Relaxed structures from a DFT study of an O vacancy near the interface of orthorhombic Hf0.5Zr0.5O2(100) on amorphous SiO2

They can include metastable forms and reference structures, such as a clean host or a free molecule. Learned potentials proposed many of the starting structures, and made any amorphous part.

A periodic cell (Hf25O173Si37Zr25, charge +1, net moment 1 μB), relaxed in r2SCAN:
260
Lattice="11.3069 0 0 0.0483 11.343 0 0 0 25.8547" pbc="T T T"
O 11.12 10.243 0.025
O 6.682 1.321 0.141
O 2.935 5.987 0.068
O 4.954 7.705 0.218
O 9.244 2.015 0.267
O 5.185 4.224 0.29
O 0.385 6.794 0.277
O 7.265 8.896 0.27
O 2.379 10.909 0.338
Zr 2.311 1.814 0.956
Zr 9.219 4.125 1.032
Hf 1.192 5.048 1.002
Hf 3.527 9.294 1.011
Zr 11.268 8.581 1.183
Zr 6.75 10.8 1.201
Zr 4.652 5.878 1.268
Hf 10.391 0.601 1.425
Hf 5.748 2.782 1.444
Hf 8.202 7.398 1.377
O 8.699 10.821 1.69
O 4.144 1.617 1.814
O 1.849 8.465 1.848
O 10.972 3.768 1.863
O 6.571 6.254 1.873
O 7.59 3.35 2.282
O 0.854 1.07 2.448
O 5.295 10.082 2.352
O 2.001 3.356 2.489
O 3.076 5.561 2.524
O 9.874 7.927 2.54
O 8.878 5.603 2.596
O 4.144 7.881 2.625
O 6.401 1.033 2.736
O 10.948 10.247 2.67
O 0.661 6.186 2.917
O 9.724 1.703 3.04
O 5.194 4.114 2.966
O 7.477 8.646 2.975
O 2.962 10.722 3.006
Zr 7.036 5.143 3.64
Zr 2.4 7.347 3.609
Zr 4.52 0.484 3.65
Zr 0.234 2.845 3.657
Zr 9.21 9.674 3.731
Hf 5.635 8.585 3.935
Hf 7.905 1.804 3.997
Hf 3.364 4.094 4.005
Hf 10.28 6.318 4.026
Hf 1.202 10.869 3.976
O 3.486 2.011 4.468
O 10.32 4.258 4.508
O 5.795 6.537 4.454
O 1.201 8.794 4.465
O 8.068 11.12 4.499
O 0.473 1.269 5.024
O 7.266 3.55 4.986
O 5.046 10.324 5.011
O 2.725 5.815 5.069
O 9.545 8.09 5.052
O 1.642 3.553 5.24
O 8.435 5.829 5.212
O 3.909 8.085 5.235
O 6.156 1.293 5.334
O 10.685 10.379 5.269
O 6.949 8.819 5.647
O 9.144 2.017 5.717
O 4.657 4.261 5.691
O 0.167 6.53 5.71
O 2.47 11.09 5.675
Zr 2.284 1.8 6.301
Zr 9.077 4.081 6.296
Zr 4.546 6.349 6.278
Zr 0.043 8.636 6.286
Zr 6.825 10.892 6.295
Hf 10.328 0.635 6.618
Hf 8.087 7.429 6.596
Hf 3.624 9.678 6.61
Hf 5.814 2.882 6.654
Hf 1.329 5.138 6.663
O 6.399 6.237 7.091
O 1.902 8.566 7.109
O 4.11 1.742 7.183
O 10.917 3.982 7.154
O 8.653 10.835 7.157
O 0.797 1.128 7.593
O 9.863 7.955 7.635
O 7.585 3.436 7.686
O 3.111 5.666 7.669
O 5.376 10.238 7.651
O 8.749 5.69 7.837
O 4.252 7.984 7.85
O 11.005 10.223 7.83
O 1.962 3.397 7.938
O 6.499 1.162 7.979
O 0.724 6.271 8.336
O 7.482 8.569 8.309
O 9.731 1.763 8.402
O 5.204 3.958 8.409
O 3.033 10.824 8.356
Zr 6.912 5.222 8.915
Zr 2.482 7.438 8.885
Zr 9.185 9.745 8.898
Zr 4.724 0.644 8.977
Zr 0.149 2.892 8.963
Hf 10.18 6.428 9.183
Hf 1.192 10.833 9.151
Hf 5.674 8.71 9.295
Hf 7.902 1.932 9.355
Hf 3.396 4.04 9.361
O 1.18 8.776 9.636
O 5.669 6.615 9.672
O 10.278 4.365 9.811
O 3.499 1.974 9.984
O 8.249 11.284 9.955
O 0.598 1.221 10.112
O 9.579 8.165 10.228
O 2.703 5.832 10.251
O 5.123 10.467 10.26
O 7.276 3.709 10.402
O 8.383 5.987 10.401
O 10.684 10.392 10.368
O 3.866 8.211 10.535
O 6.159 1.462 10.64
O 1.575 3.554 10.63
O 7.003 8.96 10.927
O 11.287 6.559 11.012
O 9.144 2.215 11.138
O 4.636 4.303 11.051
O 2.232 10.843 11.121
Zr 2.156 1.558 11.528
Zr 9.015 4.292 11.502
Zr 4.429 6.413 11.456
Zr 0.117 8.679 11.453
Hf 9.986 0.427 11.681
Zr 6.719 10.968 11.697
Hf 8.219 7.573 11.84
Hf 1.209 5.284 11.862
Hf 5.88 3.054 12.131
O 6.363 6.398 12.153
O 1.816 8.233 12.281
Hf 3.336 9.52 12.324
O 10.848 4.007 12.506
O 0.254 1.496 12.619
O 8.45 11.123 12.59
O 2.986 5.824 12.844
O 9.874 8.201 12.882
O 3.457 0.993 12.969
O 8.761 5.826 13
O 10.963 10.345 12.954
O 5.153 10.395 13.104
O 6.067 1.278 13.158
O 7.432 3.828 13.23
O 4.595 7.768 13.182
O 1.881 3.29 13.268
Si 0.265 2.894 13.413
O 7.269 8.319 13.519
O 4.515 3.435 13.589
Si 6.088 7.265 13.571
Si 4.774 0.509 13.804
O 0.774 5.868 13.782
Si 10.319 9.292 14.027
Si 7.796 5.171 14.157
O 2.678 9.876 14.176
Si 2.252 6.138 14.338
Si 3.142 3.519 14.398
O 6.474 6.05 14.618
O 0.288 8.723 14.823
O 11.027 2.713 14.869
O 9.181 9.6 15.13
O 2.865 4.897 15.187
O 2.519 7.458 15.204
Si 1.854 8.943 15.195
O 4.725 0.662 15.429
O 2.839 2.355 15.484
O 8.675 4.974 15.493
O 0.338 0.287 15.948
Si 11.059 1.77 16.18
Si 4.067 1.822 16.391
O 9.503 7.342 16.452
O 9.503 1.592 16.571
O 5.041 3.126 16.568
Si 9.196 8.933 16.625
Si 9.398 5.754 16.732
O 1.763 9.566 16.708
O 10.798 5.001 17.052
Si 0.515 10.508 17.14
O 0.555 2.624 17.292
O 7.483 3.031 17.369
O 7.77 9.127 17.42
O 10.427 9.683 17.39
Si 6.021 3.535 17.791
O 3.619 1.394 17.896
Si 8.714 2.14 17.863
Si 11.096 3.794 18.11
O 8.618 5.536 18.114
O 6.075 5.11 18.19
O 0.735 0.037 18.483
O 8.154 0.863 18.662
O 9.754 3.067 18.707
Si 7.079 8.882 18.892
Si 7.328 5.772 19.02
O 5.54 2.686 19.083
O 5.469 9.052 19.185
O 0.699 4.306 19.317
O 7.303 7.346 19.294
Si 4.207 1.817 19.369
O 1.296 6.884 19.674
O 7.813 9.903 19.911
Si 8.468 0.005 19.986
O 0.644 9.388 20.009
Si 0.328 10.954 19.975
O 4.62 0.48 20.152
O 10.08 11.18 20.21
O 3.281 2.643 20.436
O 7.481 5.022 20.442
Si 1.179 5.417 20.353
O 3.119 8.664 20.46
Si 1.567 8.217 20.557
Si 4.724 8.769 20.617
O 2.642 5.093 20.936
O 1.033 0.458 21.113
O 7.931 0.864 21.223
O 5.09 4.335 21.243
O 5.287 7.427 21.337
Si 3.57 3.899 21.456
O 0.18 5.502 21.633
Si 4.657 0.126 21.735
Si 6.598 4.587 21.717
O 5.084 9.91 21.721
O 1.013 7.947 22.065
O 7.229 3.226 22.316
O 3.251 0.358 22.445
Si 7.213 1.621 22.407
O 5.713 1.051 22.542
Si 1.681 0.643 22.565
Si 0.438 6.607 22.794
O 6.538 5.74 22.86
Si 5.528 7.011 22.882
O 3.371 3.679 23.062
O 1.404 2.119 23.182
O 4.123 6.702 23.605
O 10.395 6.72 23.671
O 1.145 10.915 23.651
O 8.078 1.296 23.764
O 1.63 6.213 23.8
O 6.235 8.201 23.755
Si 2.511 2.848 24.159
Si 2.846 6.946 24.589
O 3.306 1.739 25.012
O 2.677 8.467 25.121
Si 7.923 2.007 25.184
Si 5.908 8.712 25.232
Si 1.059 11.08 25.237
Si 10.204 6.396 25.26
O 1.873 3.576 25.538
O 10.73 4.793 25.554
O 5.234 10.159 25.564
O 0.499 1.208 25.765
O 8.632 5.814 25.828
O 9.668 7.922 25.845

A periodic cell (Hf25O173Si37Zr25, charge +2), relaxed in HSE06:
260
Lattice="11.3069 0 0 0.0483 11.343 0 0 0 25.8547" pbc="T T T"
O 3.021 5.94 0.03
O 8.672 5.88 0.012
O 6.603 1.387 0.109
O 9.181 2.332 0.15
O 9.763 7.947 0.132
O 5.005 7.674 0.168
O 7.303 8.861 0.173
O 5.365 4.35 0.298
O 0.486 6.848 0.287
O 11.316 10.119 0.253
O 2.512 10.921 0.335
O 8.638 11.286 0.477
Hf 1.262 5.051 0.941
Hf 3.557 9.212 0.883
Zr 2.366 1.751 1.023
Zr 9.281 4.19 1.058
Zr 6.647 10.7 1.192
Zr 4.663 5.898 1.317
Hf 10.423 0.595 1.36
Hf 5.813 2.825 1.375
Hf 8.193 7.438 1.367
Zr 11.28 8.443 1.466
O 4.191 1.767 1.891
O 1.907 8.686 1.924
O 11.014 4 1.969
O 6.539 6.463 2.001
O 7.557 3.424 2.289
O 5.077 10.129 2.278
O 0.796 1.082 2.445
O 1.999 3.306 2.519
O 2.931 5.587 2.47
O 8.833 5.632 2.631
O 4.16 7.829 2.589
O 6.485 0.962 2.687
O 9.67 7.971 2.709
O 7.43 9.221 2.696
O 10.591 10.35 2.716
O 9.68 1.797 2.891
O 5.165 4.287 2.921
O 0.579 6.59 2.874
O 2.898 11.046 3.129
Zr 0.225 2.858 3.645
Zr 2.404 7.414 3.62
Zr 4.534 0.581 3.663
Zr 7.022 5.199 3.671
Hf 5.621 8.66 3.867
Hf 7.918 1.884 3.976
Hf 3.361 4.132 3.994
Zr 9.085 9.601 4.032
Hf 1.131 10.914 4.007
Hf 10.266 6.322 4.075
O 3.571 2.112 4.547
O 10.363 4.298 4.534
O 5.889 6.687 4.507
O 1.202 8.872 4.473
O 8.176 11.275 4.543
O 0.443 1.301 5.019
O 7.27 3.604 4.982
O 2.763 5.872 5.032
O 5.113 10.365 4.971
O 1.645 3.586 5.235
O 8.442 5.845 5.24
O 9.625 8.037 5.184
O 3.939 8.169 5.188
O 6.17 1.354 5.31
O 7.227 8.949 5.411
O 10.684 10.367 5.353
O 9.185 2.098 5.686
O 4.705 4.367 5.663
O 0.241 6.566 5.695
O 2.441 11.149 5.707
Zr 2.291 1.84 6.31
Zr 9.091 4.106 6.319
Zr 4.556 6.415 6.268
Zr 6.849 10.986 6.282
Zr 0.083 8.646 6.354
Hf 10.32 0.683 6.64
Hf 5.804 2.946 6.648
Hf 8.102 7.45 6.644
Hf 3.628 9.745 6.606
Hf 1.347 5.17 6.677
O 6.394 6.32 7.11
O 1.938 8.617 7.116
O 4.107 1.81 7.198
O 10.921 4.055 7.183
O 8.653 10.898 7.183
O 0.795 1.184 7.587
O 3.125 5.73 7.644
O 5.399 10.29 7.589
O 7.582 3.489 7.67
O 9.88 7.99 7.68
O 4.264 8.04 7.829
O 1.969 3.443 7.944
O 8.742 5.739 7.852
O 11.008 10.265 7.862
O 6.502 1.214 7.954
O 7.48 8.648 8.244
O 0.745 6.336 8.326
O 9.74 1.834 8.385
O 5.215 4.013 8.397
O 3.058 10.876 8.352
Zr 6.916 5.252 8.929
Zr 2.506 7.471 8.892
Zr 9.207 9.778 8.914
Zr 4.738 0.688 8.967
Zr 0.168 2.923 8.969
Hf 10.203 6.448 9.209
Hf 1.216 10.858 9.171
Hf 5.688 8.74 9.285
Hf 7.912 1.962 9.36
Hf 3.413 4.057 9.38
O 1.203 8.804 9.64
O 5.697 6.656 9.671
O 10.313 4.393 9.836
O 3.529 2.002 10.001
O 8.289 11.324 9.957
O 0.627 1.258 10.1
O 2.726 5.861 10.238
O 9.587 8.194 10.234
O 5.168 10.506 10.209
O 7.3 3.74 10.388
O 8.405 6.002 10.408
O 10.704 10.417 10.383
O 3.888 8.238 10.519
O 6.181 1.489 10.619
O 1.605 3.576 10.637
O 7.032 8.995 10.893
O 4.666 4.348 11.04
O 11.31 6.591 11.013
O 9.151 2.243 11.133
O 2.249 10.878 11.118
Zr 4.439 6.447 11.449
Zr 2.162 1.579 11.537
Zr 9.028 4.309 11.512
Zr 0.117 8.701 11.459
Hf 9.975 0.443 11.695
Zr 6.72 10.995 11.681
Hf 8.223 7.594 11.844
Hf 1.214 5.297 11.874
Hf 5.887 3.079 12.132
O 6.365 6.43 12.143
O 1.814 8.265 12.269
Hf 3.329 9.541 12.349
O 10.853 4.016 12.527
O 0.263 1.514 12.6
O 8.429 11.155 12.585
O 2.999 5.844 12.829
O 9.889 8.207 12.881
O 3.449 0.996 12.971
O 8.763 5.841 12.995
O 10.939 10.354 12.963
O 6.06 1.296 13.128
O 5.159 10.424 13.071
O 7.436 3.857 13.218
O 4.6 7.79 13.164
O 1.882 3.289 13.287
Si 0.268 2.892 13.43
O 7.266 8.348 13.499
O 4.509 3.432 13.567
Si 6.092 7.291 13.562
Si 4.778 0.529 13.793
O 0.802 5.87 13.783
Si 10.331 9.286 14.043
Si 7.8 5.195 14.159
O 2.693 9.879 14.193
Si 2.28 6.141 14.334
Si 3.154 3.515 14.407
O 6.48 6.079 14.603
O 0.314 8.727 14.813
O 11.024 2.662 14.874
O 2.896 4.903 15.175
O 2.543 7.46 15.196
Si 1.872 8.94 15.208
O 9.2 9.561 15.157
O 4.744 0.671 15.413
O 2.867 2.36 15.499
O 8.665 4.987 15.496
O 0.348 0.27 15.999
Si 11.053 1.746 16.209
Si 4.091 1.812 16.404
O 9.548 7.312 16.474
O 9.502 1.567 16.604
O 5.06 3.112 16.588
Si 9.234 8.896 16.655
O 1.784 9.549 16.72
Si 9.401 5.731 16.754
O 10.789 4.961 17.069
Si 0.542 10.484 17.179
O 0.55 2.604 17.312
O 7.486 2.996 17.407
O 10.462 9.651 17.41
O 7.819 9.068 17.462
Si 6.029 3.513 17.822
O 3.652 1.357 17.902
Si 8.717 2.108 17.903
Si 11.089 3.767 18.137
O 8.616 5.515 18.13
O 6.085 5.085 18.224
O 0.826 11.323 18.537
O 8.169 0.84 18.719
O 9.756 3.04 18.735
Si 7.128 8.833 18.932
O 5.532 2.667 19.104
Si 7.342 5.727 19.063
O 5.514 9.012 19.175
O 0.684 4.276 19.349
Si 4.215 1.78 19.386
O 7.339 7.299 19.365
O 1.324 6.831 19.69
O 7.843 9.871 19.945
O 0.623 9.314 20.037
Si 0.344 10.886 20.018
Si 8.538 11.32 20.037
O 4.633 0.46 20.193
O 10.105 11.155 20.238
O 3.273 2.596 20.445
Si 1.184 5.377 20.382
O 3.137 8.642 20.404
O 7.481 4.918 20.458
Si 1.599 8.172 20.551
Si 4.738 8.727 20.584
O 2.642 5.032 20.967
O 1.058 0.336 21.19
O 7.973 0.823 21.288
O 5.103 4.227 21.324
O 5.277 7.367 21.29
Si 3.566 3.833 21.478
O 0.179 5.5 21.66
O 5.087 9.849 21.707
Si 4.686 0.069 21.764
Si 6.626 4.48 21.754
O 1.112 7.907 22.084
O 7.256 3.144 22.416
O 3.29 0.286 22.51
Si 7.258 1.532 22.508
Si 1.713 0.522 22.633
O 5.756 0.95 22.596
O 6.572 5.692 22.839
Si 0.47 6.603 22.809
Si 5.552 6.947 22.819
O 3.324 3.616 23.081
O 1.424 1.984 23.277
O 4.154 6.639 23.552
O 10.45 6.8 23.716
O 6.247 8.158 23.676
O 1.188 10.79 23.73
O 8.117 1.121 23.839
O 1.645 6.147 23.818
Si 2.514 2.784 24.199
Si 2.896 6.875 24.537
O 3.377 1.777 25.112
O 2.735 8.4 25.064
Si 5.955 8.658 25.15
Si 10.279 6.464 25.299
Si 1.131 10.971 25.311
Si 8.13 1.256 25.416
O 5.292 10.117 25.522
O 1.844 3.517 25.574
O 10.765 4.861 25.577
O 0.52 1.116 25.779

A periodic cell (Hf25O173Si37Zr25, charge +1, net moment 1 μB), relaxed in HSE06:
260
Lattice="11.3069 0 0 0.0483 11.343 0 0 0 25.8547" pbc="T T T"
O 3.039 5.918 0.033
O 6.498 1.278 0.103
O 5.092 7.663 0.21
O 9.811 7.942 0.179
O 7.399 8.902 0.208
O 8.732 0.271 0.297
O 5.345 4.29 0.303
O 0.551 6.842 0.257
O 0.043 10.045 0.284
O 2.514 10.923 0.359
Hf 3.656 9.259 0.932
Zr 2.359 1.754 1.007
Zr 9.22 4.242 1.01
Hf 1.247 5.031 0.963
Zr 4.7 5.867 1.306
Zr 6.848 10.743 1.261
Hf 5.854 2.785 1.382
Hf 8.22 7.441 1.412
Hf 10.436 0.385 1.469
Zr 0.061 8.368 1.494
O 4.187 1.765 1.889
O 10.986 3.893 1.906
O 1.988 8.63 1.938
O 6.59 6.338 1.959
O 5.206 10.161 2.313
O 7.588 3.409 2.359
O 0.855 1.051 2.477
O 1.997 3.335 2.5
O 2.995 5.59 2.494
O 8.857 5.644 2.643
O 4.225 7.847 2.615
O 6.52 0.995 2.702
O 9.749 7.95 2.711
O 7.403 8.937 2.839
O 10.823 10.237 2.812
O 9.695 1.712 2.875
O 5.19 4.239 2.94
O 0.616 6.518 2.862
O 2.969 10.935 3.143
Zr 4.572 0.553 3.645
Zr 0.229 2.833 3.606
Zr 2.467 7.399 3.624
Zr 7.039 5.174 3.671
Hf 5.641 8.651 3.917
Hf 7.946 1.873 3.989
Hf 3.38 4.111 3.99
Zr 9.119 9.617 3.958
Hf 1.204 10.892 4.041
Hf 10.279 6.314 4.079
O 3.556 2.072 4.53
O 10.365 4.271 4.519
O 5.887 6.646 4.516
O 1.252 8.829 4.511
O 8.158 11.234 4.55
O 0.467 1.29 5.03
O 7.291 3.589 5.02
O 2.777 5.846 5.049
O 5.102 10.365 5.015
O 1.657 3.575 5.23
O 9.617 8.038 5.167
O 3.941 8.134 5.231
O 6.187 1.34 5.316
O 8.466 5.831 5.253
O 10.707 10.357 5.367
O 7.174 8.937 5.524
O 9.208 2.072 5.692
O 4.708 4.332 5.678
O 0.239 6.546 5.709
O 2.46 11.133 5.748
Zr 2.306 1.837 6.302
Zr 9.108 4.094 6.316
Zr 4.576 6.384 6.275
Zr 0.095 8.633 6.34
Zr 6.863 10.962 6.295
Hf 10.351 0.663 6.64
Hf 8.118 7.448 6.639
Hf 3.65 9.724 6.626
Hf 5.831 2.926 6.653
Hf 1.366 5.153 6.667
O 6.413 6.301 7.122
O 1.943 8.61 7.145
O 4.125 1.794 7.203
O 10.942 4.035 7.181
O 8.669 10.894 7.203
O 0.817 1.171 7.599
O 5.416 10.273 7.626
O 7.607 3.473 7.689
O 3.14 5.71 7.661
O 9.895 7.982 7.681
O 1.988 3.429 7.94
O 8.763 5.724 7.86
O 4.277 8.023 7.855
O 11.025 10.251 7.873
O 6.516 1.203 7.971
O 0.761 6.319 8.334
O 7.506 8.623 8.29
O 9.76 1.821 8.399
O 5.236 4.007 8.405
O 3.079 10.859 8.38
Zr 6.935 5.247 8.926
Zr 2.513 7.463 8.894
Zr 9.223 9.771 8.915
Zr 4.75 0.677 8.971
Zr 0.184 2.915 8.963
Hf 10.217 6.443 9.203
Hf 1.229 10.848 9.171
Hf 5.704 8.736 9.296
Hf 7.931 1.956 9.36
Hf 3.428 4.059 9.368
O 5.712 6.648 9.686
O 1.22 8.796 9.661
O 10.322 4.386 9.832
O 3.545 2 10.002
O 8.309 11.318 9.977
O 0.643 1.249 10.104
O 2.743 5.856 10.248
O 9.603 8.188 10.243
O 5.184 10.503 10.229
O 7.312 3.734 10.396
O 8.418 5.999 10.411
O 10.719 10.411 10.39
O 3.9 8.234 10.544
O 6.198 1.484 10.633
O 1.612 3.575 10.623
O 7.04 8.993 10.923
O 4.675 4.341 11.044
O 11.324 6.587 11.014
O 9.166 2.242 11.14
O 2.267 10.873 11.131
Zr 2.177 1.578 11.525
Zr 9.044 4.306 11.505
Zr 4.459 6.441 11.454
Zr 0.127 8.696 11.461
Hf 9.983 0.441 11.693
Zr 6.734 10.993 11.692
Hf 8.236 7.588 11.845
Hf 1.236 5.298 11.865
Hf 5.904 3.074 12.123
O 6.383 6.419 12.156
O 1.817 8.265 12.294
Hf 3.338 9.531 12.352
O 10.87 4.021 12.516
O 0.277 1.516 12.604
O 8.443 11.161 12.601
O 3.009 5.856 12.834
O 9.899 8.205 12.886
O 3.459 1.013 12.97
O 8.78 5.835 12.996
O 10.95 10.357 12.966
O 6.068 1.296 13.142
O 5.161 10.424 13.081
O 7.453 3.847 13.217
O 4.619 7.78 13.184
O 1.905 3.312 13.253
Si 0.294 2.904 13.412
O 7.285 8.334 13.516
O 4.534 3.45 13.57
Si 6.11 7.279 13.573
Si 4.779 0.531 13.792
O 0.809 5.876 13.779
Si 10.333 9.291 14.039
Si 7.816 5.183 14.152
O 2.699 9.883 14.206
Si 2.281 6.157 14.334
Si 3.167 3.538 14.384
O 6.499 6.065 14.614
O 0.308 8.74 14.83
O 11.09 2.705 14.873
O 9.192 9.566 15.144
O 2.904 4.916 15.17
O 2.53 7.47 15.213
Si 1.867 8.956 15.221
O 4.724 0.668 15.415
O 2.852 2.375 15.463
O 8.688 4.969 15.486
O 0.338 0.29 16
Si 11.074 1.78 16.196
Si 4.057 1.818 16.381
O 9.506 1.639 16.539
O 9.531 7.312 16.474
O 5.044 3.101 16.582
Si 9.213 8.899 16.637
Si 9.397 5.728 16.746
O 1.762 9.574 16.734
O 10.787 4.976 17.091
Si 0.509 10.504 17.182
O 0.556 2.622 17.324
O 7.462 2.964 17.424
O 7.784 9.069 17.423
O 10.432 9.661 17.401
Si 6.003 3.477 17.827
O 3.57 1.387 17.869
Si 8.725 2.098 17.868
O 8.585 5.493 18.102
Si 11.079 3.772 18.151
O 6.053 5.05 18.223
O 0.689 0.022 18.541
O 8.243 0.768 18.623
O 9.744 3.028 18.727
Si 7.091 8.825 18.891
Si 7.313 5.716 19.034
O 5.494 2.612 19.095
O 5.483 9.004 19.157
O 7.303 7.29 19.305
Si 4.138 1.774 19.358
O 0.65 4.281 19.38
O 1.307 6.838 19.683
O 7.811 9.851 19.908
O 0.649 9.33 19.976
Si 0.301 10.887 20.025
Si 8.512 11.296 19.992
O 4.458 0.405 20.122
O 10.058 11.097 20.302
O 3.247 2.618 20.435
O 7.466 4.943 20.441
Si 1.17 5.392 20.394
O 3.142 8.621 20.414
Si 1.595 8.183 20.535
Si 4.741 8.732 20.59
O 2.635 5.052 20.956
O 0.998 0.334 21.206
O 7.86 0.862 21.154
O 5.084 4.263 21.312
O 5.314 7.403 21.322
Si 3.552 3.85 21.474
Si 4.594 0.078 21.705
Si 6.61 4.515 21.74
O 0.186 5.53 21.682
O 5.091 9.882 21.683
O 1.078 7.958 22.06
O 5.63 1.068 22.438
Si 7.163 1.561 22.393
O 7.241 3.168 22.356
O 3.222 0.239 22.501
Si 1.654 0.511 22.653
O 6.588 5.711 22.835
Si 0.487 6.649 22.818
Si 5.59 6.984 22.857
O 3.292 3.613 23.067
O 1.38 1.986 23.269
O 4.196 6.662 23.585
O 7.948 1.066 23.718
O 10.47 6.842 23.724
O 6.305 8.175 23.719
O 1.691 6.218 23.793
O 1.147 10.788 23.76
Si 2.481 2.779 24.187
Si 2.934 6.898 24.574
O 3.33 1.747 25.076
O 2.816 8.418 25.116
Si 6.027 8.678 25.205
Si 7.981 1.418 25.266
Si 10.296 6.49 25.304
Si 1.122 10.955 25.348
O 8.588 2.841 25.633
O 1.826 3.509 25.561
O 10.776 4.895 25.589
O 5.347 10.108 25.572
O 0.465 1.072 25.837
O 8.677 5.932 25.837
